Relaxed structures from a DFT study of a free-standing (111) film of 8 cation layers cut from monoclinic (P21/c) ZrO2; with 4 H2O taken up on each face per 49 Å² cell

They can include metastable forms, forms that only their symmetry keeps from distorting, and reference structures, such as a clean host or a free molecule. Many lattices were held, and may come from another functional. Learned potentials proposed many of the starting structures, and made any amorphous part.

A film (16 H, 72 O and 32 Zr atoms), relaxed in r2SCAN+rVV10:
120
Lattice="7.3283 0 0 -3.1496 6.743 0 0 0 38.9" pbc="T T F"
H 3.985 0.203 6.978
H 4.288 1.714 7.009
O 4.705 0.843 7.101
H 3.454 4.869 7.056
H 0.889 2.808 7.182
O 1.725 2.298 7.301
H 2.458 2.956 7.25
H -1.503 3.657 7.489
O 3.862 4.148 7.551
H -1.774 5.889 7.596
O -0.619 3.468 7.85
O -1.086 6.195 8.198
H -0.473 1.942 8.252
O -0.301 1.07 8.73
O 1.668 5.388 8.692
O 3.583 2.044 9.197
Zr 1.755 1.163 9.413
Zr 5.089 0.564 9.459
Zr -0.15 4.64 9.542
Zr 3.237 4.175 9.603
O 1.302 3.178 10.021
O 5.233 4.311 10.167
O 0.045 6.589 10.424
O 3.056 5.972 10.686
O 5.56 1.659 11.165
O 1.129 0.977 11.412
O 3.292 3.379 11.655
O -0.123 4.376 11.804
Zr 5.283 3.422 12.16
Zr 1.4 2.952 12.29
Zr 6.567 0.239 12.429
Zr -0.486 6.484 12.514
O -2.381 5.534 12.879
O 1.502 6.571 13.043
O -0.468 2.208 13.287
O 2.377 1.486 13.562
O 1.856 3.98 14.002
O 4.702 3.271 14.242
O -0.409 5.598 14.481
O 3.474 6.695 14.663
Zr 1.573 5.722 15.042
Zr -2.333 5.241 15.108
Zr 6.261 2.064 15.34
Zr 2.836 2.539 15.275
O 4.352 1.086 15.714
O 0.91 2.183 15.905
O 3.127 4.519 16.132
O -1.382 3.79 16.409
O -1.856 6.299 16.812
O 0.967 5.575 17.095
O 6.33 1.153 17.315
O 2.892 2.265 17.502
Zr 0.979 1.287 17.875
Zr 4.407 0.811 17.953
Zr -0.907 4.851 18.111
Zr 2.521 4.374 18.188
O 0.611 3.397 18.56
O 4.497 4.509 18.748
O 2.535 0.088 18.969
O 2.205 6.103 19.255
O 4.886 1.873 19.649
O 0.378 1.145 19.935
O 2.593 3.467 20.156
O -0.848 4.579 20.344
Zr 4.57 3.603 20.716
Zr 0.669 3.124 20.793
Zr 5.834 0.421 20.952
Zr -1.214 6.69 21.029
O 4.201 5.712 21.402
O 3.911 0.08 21.589
O 6.125 2.4 21.808
O 1.62 1.678 22.092
O 1.145 4.186 22.494
O 3.965 3.457 22.771
O -1.146 5.794 22.999
O 5.889 0.146 23.189
Zr 4.257 5.437 23.629
Zr 0.831 5.911 23.564
Zr 2.098 2.735 23.795
Zr 5.521 2.255 23.861
O 3.619 1.281 24.241
O 0.174 2.378 24.422
O 2.39 4.705 24.662
O 5.237 3.997 24.902
O -2.613 6.49 25.342
O 0.232 5.768 25.616
O 5.591 1.405 25.86
O 2.146 2.442 26.024
Zr 0.251 1.492 26.39
Zr 3.675 0.995 26.473
Zr -1.635 5.024 26.613
Zr 1.811 4.552 26.743
O -0.113 3.599 27.1
O 3.802 4.597 27.248
O 1.786 0.256 27.492
O 1.532 6.316 27.737
O 4.039 2.003 28.216
O -0.28 1.385 28.478
O 1.86 3.663 28.735
O -1.537 4.797 28.882
Zr 3.856 3.798 29.3
Zr 5.154 0.666 29.442
Zr -0.085 3.334 29.361
Zr 1.161 0.068 29.49
O 3.511 5.93 29.706
O 3.215 0.163 30.173
O 5.425 2.586 30.21
O 0.853 1.781 30.704
H 0.238 6.034 30.65
O 0.384 4.508 31.051
H 1.542 2.09 31.303
O 3.23 3.824 31.351
H 1.267 4.319 31.413
O -1.96 5.677 31.601
H 4.636 5.019 31.651
H -1.124 5.168 31.72
O 5.539 0.393 31.801
H 3.64 3.104 31.846
H 6.256 1.035 31.922
H 2.809 6.266 31.894

A film (16 H, 72 O and 32 Zr atoms), relaxed in r2SCAN+rVV10:
120
Lattice="7.3283 0 0 -3.1496 6.743 0 0 0 39.3" pbc="T T F"
H 1.258 1.398 7.016
H 4.206 0.033 7.319
O 4.666 0.877 7.446
H 3.48 4.907 7.414
H 3.976 1.562 7.464
O 1.612 2.141 7.52
H 0.856 2.796 7.548
H -1.38 3.733 7.767
O 4.137 4.61 8.052
O -0.526 3.52 8.178
H -1.999 5.731 8.246
O -1.191 6.205 8.6
H -0.49 2.038 8.668
O 1.653 5.433 9.021
O -0.336 1.152 9.132
O 3.553 2.086 9.488
Zr 5.082 0.602 9.812
Zr 1.744 1.177 9.784
Zr 3.242 4.214 9.929
Zr -0.15 4.692 9.905
O 1.303 3.211 10.338
O 5.247 4.294 10.524
O 0.059 6.636 10.8
O 3.059 5.999 11.027
O 5.517 1.667 11.541
O 1.121 1.007 11.773
O 3.284 3.416 12.002
O -0.117 4.4 12.158
Zr 5.28 3.443 12.513
Zr 1.405 2.981 12.64
Zr 6.559 0.257 12.784
Zr -0.486 6.507 12.881
O -2.382 5.556 13.233
O 1.503 6.572 13.405
O -0.472 2.225 13.64
O 2.388 1.513 13.911
O 1.846 3.992 14.365
O 4.699 3.291 14.6
O -0.414 5.624 14.845
O 3.472 6.71 15.021
Zr 1.573 5.735 15.403
Zr -2.336 5.257 15.467
Zr 2.835 2.556 15.634
Zr 6.26 2.08 15.697
O 4.353 1.102 16.072
O 0.912 2.187 16.261
O 3.126 4.532 16.492
O -1.376 3.805 16.764
O -1.863 6.307 17.177
O 0.967 5.588 17.456
O 6.329 1.172 17.675
O 2.892 2.275 17.862
Zr 0.979 1.297 18.233
Zr 4.409 0.823 18.313
Zr 2.523 4.383 18.55
Zr -0.905 4.861 18.471
O 0.614 3.407 18.918
O 4.501 4.511 19.107
O 2.537 0.095 19.329
O 2.212 6.113 19.611
O 4.885 1.878 20.013
O 0.38 1.152 20.293
O 2.595 3.479 20.517
O -0.845 4.583 20.704
Zr 4.574 3.608 21.076
Zr 0.672 3.128 21.151
Zr 5.839 0.425 21.311
Zr -1.211 6.694 21.387
O 4.205 5.716 21.76
O 3.917 0.078 21.947
O 6.13 2.403 22.169
O 1.629 1.681 22.448
O 1.146 4.185 22.856
O 3.97 3.459 23.131
O -1.143 5.799 23.358
O 5.894 0.145 23.549
Zr 0.836 5.91 23.921
Zr 4.263 5.436 23.988
Zr 5.527 2.254 24.223
Zr 2.103 2.734 24.154
O 3.626 1.28 24.6
O 0.182 2.371 24.782
O 2.396 4.702 25.021
O 5.247 3.996 25.26
O -2.61 6.485 25.705
O 0.238 5.765 25.976
O 5.597 1.405 26.222
O 2.153 2.437 26.384
Zr 3.683 0.989 26.833
Zr 0.258 1.486 26.751
Zr -1.628 5.019 26.976
Zr 1.818 4.547 27.102
O -0.106 3.594 27.46
O 3.809 4.589 27.608
O 1.793 0.249 27.854
O 1.543 6.311 28.096
O 4.042 1.995 28.581
O -0.275 1.375 28.839
O 1.867 3.661 29.094
O -1.531 4.789 29.243
Zr -0.077 3.326 29.718
Zr 3.863 3.79 29.661
Zr 5.159 0.658 29.805
Zr 1.166 0.06 29.853
O 3.516 5.922 30.077
O 3.223 0.15 30.535
O 5.435 2.578 30.571
H 0.245 6.019 31.01
O 0.872 1.779 31.058
O 0.385 4.498 31.412
H 1.574 2.103 31.637
O 3.228 3.786 31.706
H 1.266 4.31 31.78
H 4.644 5.002 32.016
O -1.954 5.661 31.966
H -1.117 5.153 32.08
O 5.548 0.407 32.168
H 3.654 3.072 32.196
H 6.243 1.074 32.284
H 2.845 6.296 32.269

A film (16 H, 72 O and 32 Zr atoms), relaxed in r2SCAN+rVV10:
120
Lattice="7.3283 0 0 -3.1496 6.743 0 0 0 39.6" pbc="T T F"
H 1.26 1.382 6.999
H 4.213 0.023 7.303
O 4.67 0.869 7.431
H 3.977 1.551 7.446
H 3.485 4.903 7.402
O 1.619 2.127 7.497
H 0.867 2.784 7.525
H -1.37 3.727 7.748
O 4.143 4.605 8.038
O -0.516 3.514 8.159
H -1.994 5.722 8.233
H -0.483 2.032 8.649
O -1.186 6.197 8.586
O 1.66 5.426 9.005
O -0.33 1.146 9.113
O 3.558 2.08 9.471
Zr 5.088 0.596 9.794
Zr 1.751 1.17 9.769
Zr 3.249 4.208 9.915
Zr -0.143 4.686 9.888
O 1.309 3.204 10.322
O 5.254 4.286 10.509
O 0.066 6.629 10.784
O 3.065 5.993 11.011
O 5.524 1.66 11.524
O 1.127 1 11.757
O 3.29 3.41 11.987
O -0.111 4.394 12.142
Zr 5.287 3.436 12.498
Zr 1.411 2.975 12.624
Zr 6.564 0.25 12.768
Zr -0.48 6.501 12.865
O -2.376 5.55 13.218
O 1.509 6.566 13.39
O -0.467 2.219 13.624
O 2.392 1.507 13.896
O 1.851 3.987 14.349
O 4.704 3.286 14.585
O -0.408 5.619 14.83
O 3.477 6.705 15.007
Zr 1.578 5.73 15.39
Zr -2.33 5.251 15.453
Zr 2.839 2.55 15.62
Zr 6.264 2.075 15.679
O 4.357 1.097 16.057
O 0.915 2.182 16.245
O 3.13 4.527 16.478
O -1.371 3.801 16.749
O -1.86 6.303 17.163
O 0.97 5.584 17.442
O 6.331 1.168 17.66
O 2.894 2.27 17.848
Zr 0.98 1.293 18.22
Zr 4.411 0.819 18.298
Zr 2.525 4.38 18.536
Zr -0.903 4.857 18.458
O 0.615 3.403 18.905
O 4.503 4.505 19.093
O 2.538 0.091 19.316
O 2.215 6.11 19.597
O 4.883 1.873 20.001
O 0.381 1.149 20.281
O 2.595 3.479 20.506
O -0.845 4.58 20.693
Zr 0.673 3.125 21.14
Zr 4.574 3.604 21.062
Zr 5.836 0.42 21.3
Zr -1.211 6.692 21.377
O 4.205 5.713 21.75
O 3.917 0.071 21.938
O 6.129 2.398 22.157
O 1.633 1.681 22.434
O 1.14 4.181 22.85
O 3.97 3.456 23.12
O -1.146 5.803 23.353
O 5.891 0.141 23.542
Zr 0.833 5.906 23.918
Zr 4.26 5.431 23.98
Zr 2.101 2.731 24.147
Zr 5.522 2.25 24.209
O 3.623 1.277 24.592
O 0.181 2.357 24.768
O 2.395 4.694 25.014
O 5.252 3.994 25.247
O -2.624 6.47 25.705
O 0.238 5.761 25.975
O 5.591 1.417 26.21
O 2.148 2.429 26.381
Zr 0.254 1.475 26.734
Zr 3.687 0.986 26.829
Zr -1.637 5.001 26.976
Zr 1.816 4.541 27.102
O -0.115 3.585 27.458
O 3.812 4.565 27.613
O 1.796 0.233 27.842
O 1.582 6.32 28.071
O 4.032 1.984 28.59
O -0.292 1.349 28.815
O 1.847 3.697 29.093
O -1.536 4.772 29.278
Zr -0.083 3.292 29.713
Zr 3.852 3.771 29.686
Zr 1.173 0.063 29.83
Zr 5.162 0.639 29.803
O 3.543 5.898 30.128
O 3.254 0.084 30.484
O 5.441 2.551 30.594
O 0.962 1.78 31.012
H 0.256 5.943 30.951
H 1.769 2.256 31.366
O 0.284 4.461 31.446
O 2.958 3.373 31.563
H 1.139 4.249 31.858
H -1.096 5.197 32.08
O -1.848 5.855 32.106
O 5.579 0.368 32.166
H 3.615 3.074 32.2
H 3.124 6.431 32.154
H 6.031 1.215 32.295
H -1.488 6.602 32.601
